Relaxed crystal structures

Ca2Pt6Si3 (P-62m), relaxed in r2SCAN:
{"group": "P-62m", "cell": {"a": 7.314, "c": 4.167}, "sites": [["Ca", "2c", "1/3", "2/3", 0], ["Pt", "3f", 0.2169, 0, 0], ["Pt", "3g", 0.6896, 0, 0.5], ["Si", "3g", 0.3708, 0, 0.5]]}

Pt12Si5 (I4/m), relaxed in r2SCAN:
{"group": "I4/m", "cell": {"a": 9.53, "c": 5.527}, "sites": [["Pt", "8h", 0.0552, 0.3674, 0], ["Pt", "16i", 0.1217, 0.8255, 0.2499], ["Si", "2a", 0, 0, 0], ["Si", "8h", 0.1967, 0.5768, 0]]}

Pt2Si3 (C2/c), no spin, relaxed in r2SCAN:
{"group": "C2/c", "cell": {"a": 3.955, "b": 6.732, "c": 12.009, "beta": 92.14}, "sites": [["Pt", "8f", 0.0456, 0.3332, 0.1375], ["Si", "4e", 0, 0.0044, 0.25], ["Si", "8f", 0.0262, 0.3315, 0.5642]]}

Pt2Si3 (P63/mmc), relaxed in PBEsol:
{"group": "P6_3/mmc", "cell": {"a": 3.904, "c": 11.973}, "sites": [["Pt", "4f", "1/3", "2/3", 0.1372], ["Si", "2b", 0, 0, 0.25], ["Si", "4f", "1/3", "2/3", 0.5657]]}

Ca2Pt12Si7 (P-3), relaxed in r2SCAN:
{"group": "P-3", "cell": {"a": 9.89, "c": 3.915}, "sites": [["Ca", "2d", "1/3", "2/3", 0.2519], ["Pt", "6g", 0.0691, 0.4494, 0.7512], ["Pt", "6g", 0.112, 0.2599, 0.2559], ["Si", "1a", 0, 0, 0], ["Si", "6g", 0.1174, 0.7114, 0.7514]]}

Ca5Si3 (I4/mcm), relaxed in r2SCAN:
{"group": "I4/mcm", "cell": {"a": 7.644, "c": 14.757}, "sites": [["Ca", "4c", 0, 0, 0], ["Ca", "16l", 0.181, 0.681, 0.1391], ["Si", "4a", 0, 0, 0.25], ["Si", "8h", 0.3879, 0.8879, 0]]}

CaSi2 (P-3m1), relaxed in r2SCAN:
{"group": "P-3m1", "cell": {"a": 3.882, "c": 4.921}, "sites": [["Ca", "1a", 0, 0, 0], ["Si", "2d", "1/3", "2/3", 0.4149]]}

CaPt4Si2 (P42/mnm), relaxed in r2SCAN:
{"group": "P4_2/mnm", "cell": {"a": 7.788, "c": 3.782}, "sites": [["Ca", "2a", 0, 0, 0], ["Pt", "8i", 0.18, 0.572, 0], ["Si", "4f", 0.2696, 0.2696, 0]]}

Ca3Si4 (P63/m), relaxed in r2SCAN:
{"group": "P6_3/m", "cell": {"a": 8.529, "c": 14.89}, "sites": [["Ca", "2a", 0, 0, 0.25], ["Ca", "2b", 0, 0, 0], ["Ca", "2c", "1/3", "2/3", 0.25], ["Ca", "12i", 0.0939, 0.4215, 0.5972], ["Si", "2d", "2/3", "1/3", 0.25], ["Si", "4f", "1/3", "2/3", 0.0579], ["Si", "6h", 0.3824, 0.0562, 0.25], ["Si", "12i", 0.0911, 0.3548, 0.1105]]}

CaPt2Si (P6222), relaxed in r2SCAN:
{"group": "P6_222", "cell": {"a": 6.084, "c": 7.22}, "sites": [["Ca", "3c", 0.5, 0, 0], ["Pt", "6i", 0.1297, 0.2594, 0], ["Si", "3d", 0.5, 0, 0.5]]}
